Relaxed structures from a DFT study of NH2 adsorbed on hydroxylated monoclinic HfO2(001), with 7.6 bridging OH per nm²

They can include metastable forms and reference structures, such as a clean host or a free molecule. Learned potentials proposed many of the starting structures, and made any amorphous part.

A slab (H18Hf32NO72, net moment 1 μB), relaxed in r2SCAN+rVV10 with the first 36 atoms held:
123
Lattice="10.179 0 0 0 10.3684 0 0 0 28" pbc="T T F"
H 3.292 1.962 5
H 8.381 1.962 5.001
H 3.289 7.146 5
H 8.379 7.145 5
O 3.831 1.323 5.473
O 8.92 1.323 5.473
O 3.829 6.508 5.472
O 8.919 6.507 5.472
H 0.565 0.193 5.641
H 5.654 0.192 5.641
H 0.564 5.377 5.64
H 5.653 5.374 5.643
O 4.339 3.885 5.775
O 9.429 3.885 5.775
O 4.34 9.069 5.774
O 9.429 9.069 5.774
O 1.188 0.791 6.1
O 6.277 0.791 6.099
O 1.187 5.975 6.099
O 6.276 5.973 6.1
Hf 2.993 4.966 6.691
Hf 8.083 4.966 6.691
Hf 2.994 10.15 6.691
Hf 8.083 10.15 6.691
Hf 5.069 2.405 6.925
Hf 10.159 2.406 6.925
Hf 5.069 7.59 6.924
Hf 10.158 7.59 6.924
O 1.733 3.438 7.218
O 6.823 3.437 7.218
O 1.733 8.621 7.218
O 6.823 8.621 7.218
O 3.591 1.225 8.029
O 8.681 1.225 8.029
O 3.591 6.409 8.028
O 8.681 6.409 8.028
O 4.034 3.887 8.31
O 9.123 3.886 8.311
O 4.037 9.072 8.311
O 9.121 9.072 8.315
O 0.813 1.645 8.837
O 5.906 1.642 8.836
O 0.815 6.829 8.833
O 5.904 6.829 8.833
Hf 2.464 2.769 9.2
Hf 7.553 2.772 9.203
Hf 2.463 7.956 9.2
Hf 7.549 7.959 9.206
Hf 4.707 0.214 9.66
Hf 9.787 0.219 9.657
Hf 4.697 5.402 9.651
Hf 9.787 5.403 9.653
O 1.296 4.257 9.94
O 6.385 4.258 9.943
O 1.301 9.45 9.937
O 6.392 9.444 9.959
O 3.133 1.325 10.599
O 8.216 1.327 10.608
O 3.13 6.511 10.592
O 8.215 6.514 10.597
O 3.618 3.837 10.87
O 8.709 3.837 10.874
O 3.627 9.021 10.872
O 8.713 9.028 10.888
O 0.36 0.9 11.537
O 5.455 0.9 11.543
O 0.356 6.084 11.525
O 5.453 6.09 11.526
Hf 2.049 4.947 11.809
Hf 7.145 4.951 11.812
Hf 2.051 10.124 11.814
Hf 7.161 10.138 11.846
Hf 4.273 2.391 12.264
Hf 9.37 2.394 12.279
Hf 4.3 7.588 12.266
Hf 9.371 7.585 12.275
O 0.849 3.516 12.626
O 5.931 3.516 12.619
O 0.879 8.657 12.591
O 5.967 8.688 12.628
O 2.692 1.276 13.171
O 7.795 1.29 13.201
O 2.728 6.457 13.156
O 7.794 6.466 13.172
O 3.165 3.942 13.432
O 8.248 3.951 13.427
O 3.179 9.127 13.429
O 8.286 9.136 13.479
O 10.107 6.9 14.245
O 4.966 1.769 14.263
O 10.078 1.775 14.266
O 5.005 6.945 14.27
Hf 1.678 2.762 14.536
Hf 6.731 2.776 14.518
Hf 1.693 7.912 14.508
Hf 6.773 7.957 14.547
Hf 3.721 0.213 14.79
Hf 3.754 5.394 14.777
Hf 8.835 5.391 14.78
Hf 8.847 0.251 14.885
O 0.497 9.513 15.238
O 5.573 4.413 15.34
O 5.547 9.589 15.32
O 0.471 4.377 15.37
O 2.385 1.303 15.729
O 7.333 1.272 15.721
O 2.402 6.456 15.709
O 7.498 6.471 15.717
H 6.165 10.237 15.728
H 1.1 4.999 15.791
H 6.199 5.03 15.774
H 1.058 10.056 15.819
O 2.93 3.846 15.992
O 8.001 3.822 15.976
O 2.9 9.02 15.991
O 7.971 9.027 16.041
H 3.483 3.186 16.416
H 8.553 3.168 16.408
H 3.451 8.378 16.444
H 8.518 8.353 16.455
N 9.454 0.946 16.995
H 10.079 1.693 17.303
H 8.843 0.677 17.764

A slab (H18Hf32NO72, net moment 1 μB), relaxed in r2SCAN+rVV10 with the first 36 atoms held:
123
Lattice="10.179 0 0 0 10.3684 0 0 0 28" pbc="T T F"
H 3.292 1.962 5
H 8.381 1.962 5.001
H 3.289 7.146 5
H 8.379 7.145 5
O 3.831 1.323 5.473
O 8.92 1.323 5.473
O 3.829 6.508 5.472
O 8.919 6.507 5.472
H 0.565 0.193 5.641
H 5.654 0.192 5.641
H 0.564 5.377 5.64
H 5.653 5.374 5.643
O 4.339 3.885 5.775
O 9.429 3.885 5.775
O 4.34 9.069 5.774
O 9.429 9.069 5.774
O 1.188 0.791 6.1
O 6.277 0.791 6.099
O 1.187 5.975 6.099
O 6.276 5.973 6.1
Hf 2.993 4.966 6.691
Hf 8.083 4.966 6.691
Hf 2.994 10.15 6.691
Hf 8.083 10.15 6.691
Hf 5.069 2.405 6.925
Hf 10.159 2.406 6.925
Hf 5.069 7.59 6.924
Hf 10.158 7.59 6.924
O 1.733 3.438 7.218
O 6.823 3.437 7.218
O 1.733 8.621 7.218
O 6.823 8.621 7.218
O 3.591 1.225 8.029
O 8.681 1.225 8.029
O 3.591 6.409 8.028
O 8.681 6.409 8.028
O 4.032 3.888 8.316
O 9.126 3.888 8.312
O 4.033 9.07 8.31
O 9.124 9.071 8.309
O 0.814 1.645 8.834
O 5.904 1.644 8.833
O 0.816 6.826 8.836
O 5.902 6.829 8.836
Hf 2.459 2.775 9.206
Hf 7.553 2.772 9.2
Hf 2.464 7.955 9.203
Hf 7.553 7.953 9.199
Hf 4.698 0.218 9.653
Hf 9.787 0.218 9.652
Hf 4.698 5.403 9.657
Hf 9.797 5.398 9.659
O 6.391 4.266 9.936
O 1.296 9.442 9.943
O 6.386 9.441 9.94
O 1.303 4.26 9.959
O 3.126 1.33 10.598
O 8.219 1.327 10.592
O 3.127 6.511 10.607
O 8.223 6.509 10.598
O 3.624 3.844 10.888
O 8.716 3.837 10.873
O 3.62 9.021 10.873
O 8.707 9.021 10.87
O 0.364 0.906 11.527
O 5.446 0.899 11.526
O 0.365 6.084 11.544
O 5.449 6.084 11.537
Hf 7.141 4.939 11.814
Hf 2.071 4.954 11.846
Hf 2.056 10.136 11.812
Hf 7.139 10.131 11.809
Hf 4.282 2.4 12.275
Hf 9.389 2.403 12.266
Hf 4.281 7.578 12.278
Hf 9.363 7.575 12.264
O 0.878 3.503 12.628
O 5.97 3.471 12.59
O 0.842 8.7 12.619
O 5.939 8.7 12.627
O 2.706 1.282 13.172
O 7.819 1.272 13.157
O 2.706 6.475 13.2
O 7.782 6.46 13.17
O 8.269 3.943 13.429
O 3.159 9.136 13.427
O 8.255 9.126 13.432
O 3.197 3.952 13.479
O 5.018 1.717 14.247
O 10.095 1.761 14.271
O 4.989 6.96 14.266
O 10.056 6.953 14.263
Hf 6.783 2.727 14.508
Hf 1.684 2.772 14.547
Hf 6.768 7.946 14.535
Hf 1.642 7.96 14.518
Hf 3.747 0.206 14.78
Hf 8.844 0.21 14.778
Hf 8.811 5.396 14.79
Hf 3.759 5.435 14.884
O 5.59 4.331 15.236
O 0.459 4.404 15.32
O 0.485 9.597 15.34
O 5.562 9.561 15.37
O 2.41 1.285 15.718
O 7.491 1.27 15.71
H 1.076 5.053 15.727
O 2.245 6.456 15.722
O 7.475 6.486 15.728
H 6.15 4.876 15.816
H 1.112 10.215 15.773
H 6.192 10.184 15.79
O 2.884 3.841 16.041
O 7.993 3.834 15.99
O 2.913 9.005 15.975
O 8.021 9.029 15.992
H 8.545 3.192 16.442
H 3.462 8.348 16.407
H 8.575 8.368 16.416
H 3.43 3.168 16.454
N 4.365 6.132 16.994
H 4.982 6.885 17.302
H 3.758 5.859 17.765

A slab (H18Hf32NO72, net moment 1 μB), relaxed in r2SCAN+rVV10 with the first 36 atoms held:
123
Lattice="10.179 0 0 0 10.3684 0 0 0 28" pbc="T T F"
H 3.292 1.962 5
H 8.381 1.962 5.001
H 3.289 7.146 5
H 8.379 7.145 5
O 3.831 1.323 5.473
O 8.92 1.323 5.473
O 3.829 6.508 5.472
O 8.919 6.507 5.472
H 0.565 0.193 5.641
H 5.654 0.192 5.641
H 0.564 5.377 5.64
H 5.653 5.374 5.643
O 4.339 3.885 5.775
O 9.429 3.885 5.775
O 4.34 9.069 5.774
O 9.429 9.069 5.774
O 1.188 0.791 6.1
O 6.277 0.791 6.099
O 1.187 5.975 6.099
O 6.276 5.973 6.1
Hf 2.993 4.966 6.691
Hf 8.083 4.966 6.691
Hf 2.994 10.15 6.691
Hf 8.083 10.15 6.691
Hf 5.069 2.405 6.925
Hf 10.159 2.406 6.925
Hf 5.069 7.59 6.924
Hf 10.158 7.59 6.924
O 1.733 3.438 7.218
O 6.823 3.437 7.218
O 1.733 8.621 7.218
O 6.823 8.621 7.218
O 3.591 1.225 8.029
O 8.681 1.225 8.029
O 3.591 6.409 8.028
O 8.681 6.409 8.028
O 4.037 3.888 8.312
O 9.121 3.888 8.316
O 4.034 9.071 8.309
O 9.123 9.07 8.31
O 0.815 1.645 8.833
O 5.904 1.644 8.833
O 0.812 6.829 8.836
O 5.906 6.827 8.836
Hf 2.464 2.772 9.201
Hf 7.549 2.775 9.205
Hf 2.463 7.953 9.199
Hf 7.553 7.956 9.203
Hf 4.697 0.217 9.652
Hf 9.788 0.219 9.653
Hf 4.707 5.398 9.659
Hf 9.787 5.403 9.657
O 1.301 4.266 9.937
O 1.296 9.441 9.94
O 6.385 9.442 9.943
O 6.392 4.259 9.959
O 3.13 1.327 10.592
O 8.215 1.329 10.598
O 3.133 6.509 10.598
O 8.216 6.511 10.607
O 3.627 3.837 10.873
O 8.713 3.844 10.888
O 3.618 9.021 10.87
O 8.71 9.021 10.873
O 0.356 0.899 11.526
O 5.453 0.906 11.526
O 0.36 6.084 11.537
O 5.454 6.084 11.543
Hf 2.051 4.939 11.814
Hf 7.16 4.954 11.846
Hf 2.049 10.131 11.809
Hf 7.146 10.136 11.812
Hf 4.3 2.403 12.267
Hf 9.37 2.401 12.275
Hf 4.273 7.576 12.263
Hf 9.37 7.578 12.279
O 0.88 3.473 12.591
O 5.967 3.504 12.628
O 0.85 8.7 12.626
O 5.931 8.7 12.619
O 2.728 1.272 13.157
O 7.794 1.282 13.172
O 2.692 6.46 13.17
O 7.795 6.475 13.201
O 3.179 3.943 13.43
O 3.165 9.126 13.432
O 8.248 9.136 13.427
O 8.286 3.952 13.479
O 10.107 1.717 14.246
O 5.005 1.761 14.27
O 4.966 6.953 14.263
O 10.079 6.96 14.266
Hf 1.693 2.728 14.508
Hf 6.773 2.773 14.547
Hf 1.678 7.946 14.535
Hf 6.731 7.961 14.517
Hf 3.754 0.21 14.778
Hf 8.835 0.207 14.78
Hf 3.721 5.397 14.79
Hf 8.847 5.435 14.884
O 0.498 4.33 15.238
O 5.547 4.405 15.32
O 5.574 9.598 15.34
O 0.471 9.562 15.369
O 2.401 1.271 15.71
O 7.497 1.285 15.718
H 6.165 5.053 15.729
O 2.385 6.486 15.728
O 7.332 6.455 15.721
H 1.059 4.874 15.817
H 1.101 10.184 15.789
H 6.2 10.216 15.772
O 2.901 3.836 15.991
O 7.972 3.841 16.041
O 2.93 9.029 15.992
O 8.002 9.005 15.976
H 3.452 3.193 16.444
H 8.555 8.349 16.403
H 3.483 8.369 16.417
H 8.519 3.168 16.454
N 9.455 6.132 16.994
H 10.077 6.881 17.3
H 8.846 5.864 17.765
